Relaxed surfaces of Fe2O3 (Ia-3)

Miller indices refer to the conventional cell with roughly a = 9.4 Å. A slab's termination, or an adsorbate's site, needn't be the most stable one. Unless it was free, the lattice is the bulk crystal's, which may come from another functional.

A (111) slab (64 Fe and 96 O atoms), relaxed in r2SCAN with the first 74 atoms held:
160
Lattice="13.2207 0 0 6.5217 11.5136 0 0 0 24.2074" pbc="T T F"
O 6.974 0.313 8.745
O 16.267 5.916 8.805
O 6.716 11.273 8.789
O 8.162 2.686 8.916
O 13.606 5.853 8.883
O 8.14 8.989 8.903
O 5.101 2.724 9.042
O 1.902 3.142 9.033
O 3.176 0.105 9.063
Fe 5.055 0.809 9.31
Fe 11.688 0.796 9.328
Fe 1.548 1.111 9.293
Fe 3.614 4.052 9.305
Fe 13.485 9.809 9.305
Fe 6.663 3.941 9.43
Fe 4.809 6.963 9.36
Fe 13.367 3.889 9.505
Fe 10.017 9.677 9.527
Fe 16.534 9.73 9.452
Fe 11.833 6.633 9.628
Fe 8.316 7.051 9.65
Fe 8.572 0.972 9.695
Fe 9.788 3.799 9.667
Fe 14.949 7.038 9.668
Fe 6.439 9.556 9.667
O 11.489 4.71 9.939
O 8.297 5.116 9.934
O 10.235 7.75 9.924
O 5.23 5.16 10.042
O 13.006 1.99 10.088
O 11.773 10.375 10.069
O 10.345 1.938 10.174
O 6.436 7.523 10.227
O 13.207 8.086 10.192
O 16.676 7.898 10.459
O 14.972 10.509 10.464
O 18.033 10.641 10.457
O 1.969 1.084 11.221
O 5.036 1.201 11.225
O 3.336 3.806 11.228
O 6.805 3.619 11.495
O 13.584 4.172 11.451
O 9.657 9.776 11.511
O 8.228 1.335 11.609
O 14.772 6.545 11.622
O 6.996 9.712 11.589
O 11.711 6.584 11.748
O 8.512 7.001 11.739
O 9.786 3.965 11.769
Fe 13.573 2.155 12.011
Fe 5.078 4.655 12.034
Fe 11.665 4.669 12.016
Fe 8.159 4.97 11.999
Fe 10.224 7.912 12.011
Fe 13.273 7.801 12.136
Fe 11.42 10.823 12.067
Fe 10.106 2.022 12.233
Fe 3.402 2.075 12.158
Fe 6.756 7.748 12.211
Fe 18.444 10.493 12.334
Fe 6.527 1.902 12.373
Fe 15.183 4.832 12.401
Fe 16.398 7.658 12.373
Fe 8.339 10.897 12.374
Fe 14.926 10.91 12.356
O 10.323 0.096 12.63
O 4.879 8.57 12.645
O 14.907 8.976 12.64
O 11.84 9.02 12.748
O 11.861 2.721 12.775
O 6.396 5.85 12.794
O 13.296 0.432 12.898
O 3.735 5.798 12.88
O 13.047 11.382 12.933
O 8.399 4.91 5.867
O 11.542 4.921 5.878
O 9.962 7.732 5.868
O 9.791 1.998 6.175
O 13.371 7.519 6.173
O 16.392 7.792 6.229
O 6.774 7.876 6.164
O 18.176 10.39 6.216
O 15.035 10.716 6.223
O 6.927 1.931 6.34
O 8.048 10.448 6.339
O 14.858 5.057 6.353
Fe 9.976 5.876 6.491
Fe 10.174 0.19 6.603
Fe 4.99 8.501 6.609
Fe 14.77 8.744 6.596
Fe 6.918 0.077 6.848
Fe 8.368 3.2 6.832
Fe 11.334 3.167 6.773
Fe 13.086 5.727 6.847
Fe 7.007 6.022 6.757
Fe 11.599 8.36 6.769
Fe 6.508 11.403 6.827
Fe 16.546 5.891 6.87
Fe 8.503 8.623 6.864
Fe 5.306 2.729 7.035
O 3.753 3.843 7.033
O 4.744 0.833 7.055
O 1.711 1.382 7.065
Fe 14.932 3.276 7.068
Fe 9.61 11.427 7.062
O 11.92 1.258 7.317
O 5.109 6.453 7.39
O 12.897 9.725 7.366
O 6.582 4.249 7.529
O 10.265 9.633 7.517
O 13.025 3.638 7.569
O 10.012 4.047 7.795
O 8.46 6.679 7.786
O 11.444 6.756 7.773
O 15.124 8.735 8.505
O 18.166 8.875 8.516
O 16.466 11.442 8.51
O 3.556 0.251 13.174
O 1.844 2.834 13.179
O 4.884 2.993 13.177
O 11.6 4.994 13.888
O 8.564 5.052 13.911
O 10.03 7.63 13.928
O 13.423 7.464 14.136
O 6.949 8.062 14.107
O 9.737 2.138 14.179
O 7.125 1.972 14.268
O 14.875 5.267 14.296
O 8.102 10.398 14.334
Fe 10.385 0.275 14.612
Fe 5.015 8.439 14.618
Fe 14.657 8.865 14.611
O 15.208 10.947 14.638
O 16.295 7.902 14.692
O 18.316 10.325 14.684
Fe 6.705 0.076 14.85
Fe 0.196 0.239 14.803
Fe 3.541 5.77 14.848
Fe 6.95 5.99 14.836
Fe 11.522 3.146 14.901
Fe 8.432 3.37 14.922
Fe 13.008 5.702 14.934
Fe 11.651 8.515 14.879
Fe 8.665 8.598 14.938
Fe 3.337 0.045 15.088
Fe 5.262 2.903 15.06
Fe 14.996 3.168 15.071
Fe 9.992 5.92 15.159
O 11.916 1.3 15.33
O 5.184 6.588 15.335
O 1.837 1.242 15.445
O 3.601 3.931 15.436
O 13.074 9.778 15.353
O 5.004 1.017 15.457
O 13.258 3.782 15.545
O 6.707 4.12 15.51
O 10.255 9.711 15.515
O 10.033 4.088 15.826
O 11.66 6.76 15.83
O 8.426 6.904 15.841

A (111) slab (64 Fe and 96 O atoms), relaxed in r2SCAN with the first 46 atoms held:
160
Lattice="13.2207 0 0 6.5217 11.5136 0 0 0 24.2074" pbc="T T F"
O 10.033 4.088 5.882
O 11.66 6.76 5.878
O 8.426 6.904 5.867
O 13.258 3.782 6.162
O 6.707 4.12 6.197
O 10.255 9.711 6.193
O 5.004 1.017 6.251
O 1.837 1.242 6.262
O 3.601 3.931 6.271
O 11.916 1.3 6.377
O 5.184 6.588 6.373
O 13.074 9.778 6.354
Fe 9.992 5.92 6.548
Fe 3.337 0.045 6.619
Fe 5.262 2.903 6.648
Fe 14.996 3.168 6.636
Fe 11.522 3.146 6.806
Fe 8.432 3.37 6.785
Fe 13.008 5.702 6.774
Fe 11.651 8.515 6.828
Fe 8.665 8.598 6.77
Fe 6.705 0.076 6.858
Fe 0.196 0.239 6.905
Fe 3.541 5.77 6.86
Fe 6.95 5.99 6.871
O 16.295 7.902 7.015
O 18.316 10.325 7.023
Fe 10.385 0.275 7.096
Fe 5.015 8.439 7.09
Fe 14.657 8.865 7.097
O 15.208 10.947 7.069
O 7.125 1.972 7.44
O 14.875 5.267 7.412
O 8.102 10.398 7.373
O 9.737 2.138 7.529
O 13.423 7.464 7.571
O 6.949 8.062 7.6
O 11.6 4.994 7.819
O 8.564 5.052 7.796
O 10.03 7.63 7.78
O 3.556 0.251 8.534
O 1.844 2.834 8.528
O 4.884 2.993 8.531
O 13.296 0.432 8.809
O 3.735 5.798 8.827
O 13.047 11.382 8.774
O 6.389 5.866 8.93
O 11.87 2.7 9.003
O 11.848 9.027 9.002
O 10.374 0.048 9.053
O 18.018 8.579 9.054
O 14.942 9.039 9.055
Fe 6.56 1.923 9.299
Fe 15.152 4.844 9.28
Fe 8.344 10.875 9.301
Fe 16.372 7.647 9.373
Fe 18.476 10.487 9.419
Fe 14.952 10.932 9.365
Fe 3.397 2.078 9.512
Fe 10.109 2.063 9.47
Fe 6.782 7.711 9.494
Fe 13.232 7.782 9.569
Fe 11.417 10.79 9.64
Fe 13.563 2.177 9.721
Fe 5.127 4.65 9.684
Fe 11.637 4.642 9.686
Fe 8.156 5.013 9.705
Fe 10.258 7.905 9.695
O 9.752 3.951 9.949
O 11.73 6.557 9.982
O 8.536 7.031 9.983
O 8.262 1.313 10.07
O 14.776 6.573 10.083
O 6.975 9.701 10.107
O 6.812 3.615 10.187
O 9.642 9.783 10.203
O 13.609 4.174 10.269
O 1.975 1.085 10.489
O 5.059 1.219 10.459
O 3.339 3.794 10.453
O 16.673 7.88 11.285
O 14.965 10.518 11.268
O 18.048 10.647 11.285
O 10.352 1.91 11.547
O 6.427 7.513 11.482
O 13.226 8.098 11.527
O 11.743 10.382 11.635
O 13.038 2.016 11.66
O 5.236 5.121 11.663
O 11.473 4.679 11.761
O 8.276 5.147 11.759
O 10.275 7.76 11.779
Fe 8.575 0.986 12.002
Fe 14.935 7.02 12.048
Fe 6.456 9.519 12.04
Fe 9.735 3.796 12.053
Fe 11.84 6.597 12.1
Fe 8.358 7.084 12.085
Fe 13.309 3.933 12.23
Fe 9.99 9.65 12.207
Fe 5.044 0.787 12.307
Fe 3.661 4.034 12.324
Fe 6.723 3.952 12.329
Fe 16.531 9.73 12.271
Fe 11.689 0.823 12.427
Fe 1.54 1.166 12.397
Fe 4.831 6.936 12.393
Fe 13.454 9.792 12.438
O 3.193 0.217 12.692
O 5.033 2.671 12.75
O 8.131 2.679 12.719
O 1.987 3.16 12.724
O 13.597 5.856 12.82
O 8.14 8.985 12.801
O 6.91 0.344 12.943
O 16.252 5.846 12.892
O 6.772 11.292 12.908
O 15.119 8.73 13.225
O 18.182 8.871 13.206
O 16.45 11.445 13.219
O 9.978 4.024 13.915
O 8.481 6.68 13.935
O 11.434 6.752 13.944
O 13.016 3.649 14.137
O 6.614 4.262 14.194
O 10.239 9.643 14.182
O 5.117 6.439 14.309
O 12.864 9.732 14.332
O 11.915 1.267 14.386
O 1.689 1.397 14.73
Fe 5.263 2.674 14.733
Fe 14.974 3.285 14.652
Fe 9.602 11.469 14.676
Fe 3.353 5.83 14.842
Fe 6.873 0.087 14.852
O 4.729 0.816 14.923
Fe 8.377 3.214 14.944
Fe 11.333 3.17 14.939
O 3.79 3.86 14.896
Fe 13.085 5.731 14.891
Fe 11.598 8.371 14.941
Fe 8.505 8.637 14.887
Fe 6.525 11.42 14.867
Fe 7.015 6.02 14.958
Fe 10.157 0.183 15.12
Fe 4.986 8.511 15.11
Fe 14.793 8.737 15.128
Fe 9.977 5.894 15.245
O 6.954 1.951 15.354
O 14.835 5.069 15.351
O 8.042 10.444 15.381
O 13.365 7.531 15.538
O 16.41 7.78 15.487
O 6.774 7.872 15.546
O 18.175 10.404 15.49
O 15.002 10.717 15.48
O 9.8 1.999 15.562
O 11.527 4.92 15.837
O 8.411 4.929 15.88
O 9.968 7.749 15.863

A (111) slab with H2O added as an adsorbate (64 Fe, 2 H and 97 O atoms), relaxed in r2SCAN with the first 46 atoms held:
163
Lattice="13.2207 0 0 6.5217 11.5136 0 0 0 24.2074" pbc="T T F"
O 10.033 4.088 5.882
O 11.66 6.76 5.878
O 8.426 6.904 5.867
O 13.258 3.782 6.162
O 6.707 4.12 6.197
O 10.255 9.711 6.193
O 5.004 1.017 6.251
O 1.837 1.242 6.262
O 3.601 3.931 6.271
O 11.916 1.3 6.377
O 5.184 6.588 6.373
O 13.074 9.778 6.354
Fe 9.992 5.92 6.548
Fe 3.337 0.045 6.619
Fe 5.262 2.903 6.648
Fe 14.996 3.168 6.636
Fe 11.522 3.146 6.806
Fe 8.432 3.37 6.785
Fe 13.008 5.702 6.774
Fe 11.651 8.515 6.828
Fe 8.665 8.598 6.77
Fe 6.705 0.076 6.858
Fe 0.196 0.239 6.905
Fe 3.541 5.77 6.86
Fe 6.95 5.99 6.871
O 16.295 7.902 7.015
O 18.316 10.325 7.023
Fe 10.385 0.275 7.096
Fe 5.015 8.439 7.09
Fe 14.657 8.865 7.097
O 15.208 10.947 7.069
O 7.125 1.972 7.44
O 14.875 5.267 7.412
O 8.102 10.398 7.373
O 9.737 2.138 7.529
O 13.423 7.464 7.571
O 6.949 8.062 7.6
O 11.6 4.994 7.819
O 8.564 5.052 7.796
O 10.03 7.63 7.78
O 3.556 0.251 8.534
O 1.844 2.834 8.528
O 4.884 2.993 8.531
O 13.296 0.432 8.809
O 3.735 5.798 8.827
O 13.047 11.382 8.774
O 6.388 5.865 8.937
O 11.866 2.7 9.003
O 11.845 9.026 8.995
O 10.372 0.049 9.053
O 18.021 8.579 9.05
O 14.942 9.04 9.054
Fe 6.564 1.926 9.296
Fe 15.155 4.844 9.283
Fe 8.345 10.874 9.303
Fe 16.373 7.648 9.367
Fe 18.476 10.486 9.415
Fe 14.951 10.933 9.366
Fe 3.396 2.084 9.513
Fe 10.104 2.063 9.472
Fe 6.785 7.71 9.494
Fe 13.23 7.78 9.567
Fe 11.415 10.786 9.632
Fe 13.56 2.179 9.717
Fe 5.124 4.646 9.693
Fe 11.632 4.647 9.686
Fe 8.15 5.012 9.708
Fe 10.255 7.912 9.699
O 9.748 3.953 9.947
O 11.724 6.562 9.984
O 8.54 7.032 9.987
O 8.258 1.311 10.078
O 14.777 6.574 10.077
O 6.976 9.699 10.106
O 6.81 3.614 10.19
O 9.64 9.787 10.213
O 13.604 4.178 10.263
O 5.068 1.225 10.449
O 1.982 1.082 10.492
O 3.343 3.793 10.467
O 16.685 7.877 11.272
O 14.957 10.516 11.269
O 18.046 10.647 11.277
O 10.342 1.915 11.545
O 6.437 7.513 11.486
O 13.227 8.097 11.52
O 13.035 2.02 11.649
O 11.741 10.38 11.621
O 5.237 5.108 11.676
O 11.464 4.687 11.761
O 8.269 5.145 11.762
O 10.278 7.77 11.791
Fe 8.558 0.979 12.014
Fe 9.729 3.798 12.049
Fe 14.936 7.018 12.039
Fe 6.464 9.52 12.04
Fe 11.84 6.605 12.107
Fe 8.361 7.084 12.086
Fe 13.302 3.941 12.223
Fe 10.002 9.657 12.232
Fe 5.07 0.786 12.276
Fe 6.714 3.947 12.348
Fe 16.535 9.723 12.267
Fe 11.686 0.826 12.402
Fe 1.543 1.174 12.392
Fe 3.664 4.026 12.355
Fe 4.836 6.935 12.385
Fe 13.456 9.792 12.425
O 3.228 0.264 12.736
O 8.122 2.674 12.731
O 1.972 3.167 12.723
O 5.032 2.643 12.786
O 13.594 5.86 12.816
O 8.152 8.993 12.814
O 16.25 5.852 12.881
O 6.775 11.294 12.888
O 6.889 0.325 12.988
O 15.148 8.703 13.217
O 18.189 8.88 13.201
O 16.438 11.439 13.205
O 9.96 4.032 13.912
O 8.485 6.681 13.936
O 11.444 6.772 13.958
O 12.986 3.661 14.126
O 6.609 4.264 14.211
O 10.26 9.691 14.211
O 5.126 6.455 14.294
O 12.918 9.687 14.297
O 11.88 1.269 14.36
Fe 14.94 3.296 14.648
O 1.559 1.406 14.703
Fe 9.519 11.499 14.699
Fe 5.22 2.666 14.776
O 3.772 3.91 14.833
Fe 3.348 5.841 14.824
Fe 6.525 11.441 14.848
Fe 7.036 -0.001 14.934
Fe 8.349 3.203 14.923
Fe 11.309 3.181 14.932
Fe 13.069 5.734 14.896
Fe 8.514 8.641 14.891
Fe 7.018 6.021 14.959
Fe 11.614 8.394 14.966
Fe 10.213 0.192 15.098
Fe 5.003 8.51 15.104
Fe 14.812 8.687 15.119
Fe 9.969 5.902 15.249
O 4.385 1.045 15.261
O 6.915 1.906 15.314
O 14.815 5.068 15.349
O 8.018 10.442 15.394
O 16.431 7.76 15.497
O 18.203 10.406 15.484
O 15.13 10.651 15.496
O 9.775 1.995 15.554
O 13.374 7.52 15.567
O 6.783 7.869 15.554
O 11.511 4.92 15.843
O 8.407 4.923 15.88
O 9.966 7.757 15.864
H 5.165 0.234 16.347
O 12.401 11.106 16.674
H 12.802 11.494 17.459

A (111) slab with H2O added as an adsorbate (64 Fe, 2 H and 97 O atoms), relaxed in r2SCAN with the first 43 atoms held:
163
Lattice="13.2207 0 0 6.5217 11.5136 0 0 0 24.2074" pbc="T T F"
O 8.399 4.91 5.867
O 11.542 4.921 5.878
O 9.962 7.732 5.868
O 9.791 1.998 6.175
O 13.371 7.519 6.173
O 16.392 7.792 6.229
O 6.774 7.876 6.164
O 18.176 10.39 6.216
O 15.035 10.716 6.223
O 6.927 1.931 6.34
O 8.048 10.448 6.339
O 14.858 5.057 6.353
Fe 9.976 5.876 6.491
Fe 10.174 0.19 6.603
Fe 4.99 8.501 6.609
Fe 14.77 8.744 6.596
Fe 6.918 0.077 6.848
Fe 8.368 3.2 6.832
Fe 11.334 3.167 6.773
Fe 13.086 5.727 6.847
Fe 7.007 6.022 6.757
Fe 11.599 8.36 6.769
Fe 6.508 11.403 6.827
Fe 16.546 5.891 6.87
Fe 8.503 8.623 6.864
Fe 5.306 2.729 7.035
O 3.753 3.843 7.033
O 4.744 0.833 7.055
O 1.711 1.382 7.065
Fe 14.932 3.276 7.068
Fe 9.61 11.427 7.062
O 11.92 1.258 7.317
O 5.109 6.453 7.39
O 12.897 9.725 7.366
O 6.582 4.249 7.529
O 10.265 9.633 7.517
O 13.025 3.638 7.569
O 10.012 4.047 7.795
O 8.46 6.679 7.786
O 11.444 6.756 7.773
O 15.124 8.735 8.505
O 18.166 8.875 8.516
O 16.466 11.442 8.51
O 6.961 0.331 8.761
O 16.247 5.889 8.817
O 6.745 11.275 8.797
O 8.147 2.694 8.947
O 13.597 5.852 8.886
O 8.144 8.979 8.902
O 5.089 2.68 9.04
O 1.963 3.171 9.024
O 3.143 0.154 9.069
Fe 5.034 0.774 9.332
Fe 11.692 0.837 9.29
Fe 1.526 1.153 9.298
Fe 3.662 4.044 9.333
Fe 4.834 6.937 9.324
Fe 13.452 9.794 9.275
Fe 6.721 3.956 9.424
Fe 16.537 9.733 9.426
Fe 13.33 3.928 9.503
Fe 9.984 9.65 9.529
Fe 11.836 6.598 9.626
Fe 8.353 7.069 9.65
Fe 8.587 1.006 9.694
Fe 9.75 3.809 9.671
Fe 14.918 7.03 9.667
Fe 6.463 9.515 9.67
O 10.264 7.751 9.942
O 13.044 2.008 10.044
O 11.481 4.68 9.955
O 5.227 5.136 10.045
O 8.28 5.139 9.966
O 11.747 10.39 10.048
O 10.354 1.928 10.147
O 6.432 7.511 10.233
O 13.218 8.097 10.184
O 16.696 7.894 10.424
O 14.974 10.5 10.436
O 18.033 10.664 10.43
O 1.954 1.075 11.246
O 5.048 1.2 11.246
O 3.341 3.824 11.263
O 13.627 4.181 11.438
O 6.806 3.618 11.529
O 9.632 9.781 11.508
O 8.283 1.325 11.619
O 14.773 6.599 11.622
O 6.965 9.681 11.599
O 11.728 6.543 11.738
O 9.747 3.957 11.78
O 8.539 7.017 11.752
Fe 13.574 2.16 11.997
Fe 11.646 4.616 12.029
Fe 5.111 4.658 12.035
Fe 10.263 7.902 12.032
Fe 8.159 5.008 12.065
Fe 11.43 10.8 12.063
Fe 3.4 2.084 12.185
Fe 6.79 7.713 12.238
Fe 13.214 7.768 12.16
Fe 10.095 2.076 12.283
Fe 16.386 7.677 12.289
Fe 18.464 10.51 12.255
Fe 14.969 10.92 12.286
Fe 6.559 1.909 12.401
Fe 15.155 4.859 12.43
Fe 8.344 10.871 12.422
O 11.877 2.664 12.614
O 10.345 0.009 12.738
O 17.969 8.648 12.734
O 11.842 9.034 12.664
O 15.017 9.069 12.717
O 6.39 5.861 12.792
O 13.239 0.378 12.909
O 3.741 5.895 12.88
O 13.11 11.335 12.9
O 3.569 0.233 13.19
O 1.823 2.833 13.203
O 4.874 3.008 13.192
O 11.644 4.928 13.88
O 10.054 7.628 13.941
O 8.563 5.025 13.986
O 13.402 7.499 14.119
O 6.943 8.064 14.106
O 7.142 1.973 14.238
O 9.787 2.193 14.203
O 14.856 5.308 14.28
O 8.104 10.39 14.345
Fe 14.678 8.89 14.64
Fe 10.405 0.247 14.675
Fe 4.953 8.474 14.674
Fe 6.773 0.068 14.847
Fe 0.164 0.204 14.823
Fe 3.513 5.834 14.846
Fe 13.019 5.705 14.937
Fe 6.926 5.999 14.869
O 16.249 7.909 14.918
Fe 11.652 8.509 14.934
Fe 8.654 8.604 14.942
O 18.333 10.322 14.928
O 15.21 11.012 14.866
Fe 11.529 3.185 15.007
Fe 8.389 3.294 14.996
Fe 3.36 0.051 15.105
Fe 5.201 2.92 15.069
Fe 14.995 3.144 15.095
Fe 9.972 5.932 15.188
O 11.934 1.342 15.333
O 5.181 6.608 15.338
O 13.05 9.777 15.344
O 3.561 3.965 15.444
O 5.02 1.035 15.464
O 1.843 1.227 15.461
O 6.631 4.136 15.516
O 10.247 9.703 15.536
O 13.286 3.808 15.598
O 11.668 6.748 15.836
O 10.132 4.154 15.922
O 8.418 6.921 15.867
O 8.434 2.502 17.017
H 9.208 3.072 17.212
H 7.682 2.912 17.462

A (111) slab with H2O added as an adsorbate (64 Fe, 2 H and 97 O atoms), relaxed in r2SCAN with the first 46 atoms held:
163
Lattice="13.2207 0 0 6.5217 11.5136 0 0 0 24.2074" pbc="T T F"
O 10.033 4.088 5.882
O 11.66 6.76 5.878
O 8.426 6.904 5.867
O 13.258 3.782 6.162
O 6.707 4.12 6.197
O 10.255 9.711 6.193
O 5.004 1.017 6.251
O 1.837 1.242 6.262
O 3.601 3.931 6.271
O 11.916 1.3 6.377
O 5.184 6.588 6.373
O 13.074 9.778 6.354
Fe 9.992 5.92 6.548
Fe 3.337 0.045 6.619
Fe 5.262 2.903 6.648
Fe 14.996 3.168 6.636
Fe 11.522 3.146 6.806
Fe 8.432 3.37 6.785
Fe 13.008 5.702 6.774
Fe 11.651 8.515 6.828
Fe 8.665 8.598 6.77
Fe 6.705 0.076 6.858
Fe 0.196 0.239 6.905
Fe 3.541 5.77 6.86
Fe 6.95 5.99 6.871
O 16.295 7.902 7.015
O 18.316 10.325 7.023
Fe 10.385 0.275 7.096
Fe 5.015 8.439 7.09
Fe 14.657 8.865 7.097
O 15.208 10.947 7.069
O 7.125 1.972 7.44
O 14.875 5.267 7.412
O 8.102 10.398 7.373
O 9.737 2.138 7.529
O 13.423 7.464 7.571
O 6.949 8.062 7.6
O 11.6 4.994 7.819
O 8.564 5.052 7.796
O 10.03 7.63 7.78
O 3.556 0.251 8.534
O 1.844 2.834 8.528
O 4.884 2.993 8.531
O 13.296 0.432 8.809
O 3.735 5.798 8.827
O 13.047 11.382 8.774
O 6.39 5.866 8.929
O 11.872 2.703 9.001
O 11.849 9.028 9.004
O 10.377 0.05 9.053
O 18.019 8.58 9.053
O 14.943 9.039 9.055
Fe 6.559 1.919 9.3
Fe 15.151 4.844 9.279
Fe 8.346 10.873 9.301
Fe 16.373 7.647 9.371
Fe 18.478 10.488 9.417
Fe 14.956 10.934 9.359
Fe 3.4 2.076 9.512
Fe 10.113 2.066 9.469
Fe 6.782 7.711 9.492
Fe 13.231 7.779 9.571
Fe 11.417 10.791 9.643
Fe 13.563 2.18 9.719
Fe 5.128 4.65 9.68
Fe 11.641 4.652 9.69
Fe 8.158 5.011 9.702
Fe 10.26 7.904 9.696
O 9.758 3.956 9.95
O 11.73 6.561 9.986
O 8.538 7.032 9.981
O 8.265 1.315 10.068
O 14.777 6.572 10.083
O 6.978 9.701 10.106
O 6.813 3.613 10.184
O 9.643 9.782 10.208
O 13.607 4.177 10.271
O 3.335 3.793 10.449
O 1.976 1.084 10.489
O 5.056 1.215 10.464
O 16.679 7.874 11.28
O 14.973 10.52 11.262
O 18.054 10.652 11.283
O 10.356 1.916 11.545
O 6.428 7.516 11.478
O 13.229 8.097 11.529
O 11.741 10.381 11.641
O 13.039 2.021 11.66
O 5.236 5.12 11.656
O 11.473 4.696 11.774
O 8.274 5.143 11.751
O 10.273 7.758 11.787
Fe 8.579 0.99 11.999
Fe 14.937 7.016 12.047
Fe 6.459 9.524 12.038
Fe 9.739 3.801 12.052
Fe 11.834 6.614 12.137
Fe 8.35 7.081 12.075
Fe 13.306 3.938 12.234
Fe 9.99 9.646 12.213
Fe 5.04 0.783 12.318
Fe 3.659 4.033 12.313
Fe 6.725 3.95 12.322
Fe 16.541 9.731 12.265
Fe 11.692 0.828 12.427
Fe 1.542 1.164 12.39
Fe 4.834 6.934 12.387
Fe 13.466 9.796 12.416
O 3.184 0.2 12.699
O 5.027 2.672 12.742
O 8.137 2.682 12.723
O 1.989 3.152 12.73
O 13.594 5.861 12.83
O 8.142 8.987 12.802
O 6.915 0.354 12.934
O 16.249 5.836 12.888
O 6.774 11.298 12.91
O 15.141 8.725 13.214
O 18.188 8.874 13.203
O 16.453 11.447 13.216
O 9.983 4.032 13.916
O 8.455 6.665 13.913
O 11.45 6.809 13.995
O 13.019 3.653 14.142
O 6.604 4.248 14.189
O 10.237 9.628 14.216
O 5.117 6.428 14.292
O 12.891 9.735 14.291
O 11.916 1.275 14.385
Fe 5.27 2.678 14.723
Fe 14.975 3.284 14.656
Fe 9.6 11.468 14.685
Fe 6.88 0.089 14.844
O 1.696 1.396 14.756
Fe 3.361 5.817 14.839
O 4.741 0.809 14.884
Fe 8.379 3.211 14.937
Fe 11.335 3.181 14.943
O 3.796 3.855 14.912
Fe 13.092 5.747 14.893
Fe 8.478 8.63 14.877
Fe 6.527 11.429 14.87
Fe 7.007 6.011 14.954
Fe 11.635 8.46 14.99
Fe 10.163 0.19 15.116
Fe 4.99 8.517 15.107
Fe 14.833 8.737 15.114
Fe 9.969 5.901 15.236
O 6.957 1.945 15.357
O 14.842 5.065 15.355
O 8.035 10.441 15.387
O 16.435 7.776 15.494
O 6.756 7.861 15.55
O 18.176 10.411 15.491
O 15.008 10.715 15.48
O 9.804 2.003 15.563
O 13.436 7.528 15.55
O 11.53 4.933 15.844
O 8.402 4.92 15.871
O 9.84 7.694 15.902
O 11.614 9.155 17.046
H 10.792 8.629 17.167
H 12.315 8.676 17.503
